Relaxed structures from a DFT study of the 180° domain wall on (010) in polar orthorhombic (Pca21) HfO2

They can include metastable forms and reference structures, such as a clean host or a free molecule. Learned potentials proposed many of the starting structures, and made any amorphous part.

The unit cell (HfO2), relaxed in r2SCAN+rVV10:
{"group": "Pca2_1", "cell": {"a": 5.231, "b": 5.168, "c": 4.995}, "sites": [["Hf", "4a", 0.0307, 0.7655, 0.9971], ["O", "4a", 0.1328, 0.5696, 0.6371], ["O", "4a", 0.231, 0.0354, 0.2458]]}

The unit cell (HfO2), relaxed in LDA:
{"group": "Pca2_1", "cell": {"a": 5.182, "b": 5.127, "c": 4.946}, "sites": [["Hf", "4a", 0.031, 0.7661, 0.9984], ["O", "4a", 0.1323, 0.5709, 0.6367], ["O", "4a", 0.2329, 0.0363, 0.2449]]}

The unit cell (HfO2), relaxed in HSE06:
{"group": "Pca2_1", "cell": {"a": 5.245, "b": 5.185, "c": 5.014}, "sites": [["Hf", "4a", 0.0309, 0.7648, 0.9946], ["O", "4a", 0.1357, 0.5664, 0.6407], ["O", "4a", 0.2281, 0.0325, 0.2446]]}

The unit cell (HfO2), relaxed in r2SCAN:
{"group": "Pca2_1", "cell": {"a": 5.246, "b": 5.181, "c": 5.011}, "sites": [["Hf", "4a", 0.0307, 0.765, 0.9958], ["O", "4a", 0.1344, 0.5675, 0.6393], ["O", "4a", 0.2284, 0.0338, 0.2448]]}

The unit cell (HfO2), relaxed in PBEsol:
{"group": "Pca2_1", "cell": {"a": 5.228, "b": 5.168, "c": 4.992}, "sites": [["Hf", "4a", 0.031, 0.7655, 0.9972], ["O", "4a", 0.1334, 0.5692, 0.6382], ["O", "4a", 0.2306, 0.0351, 0.2446]]}
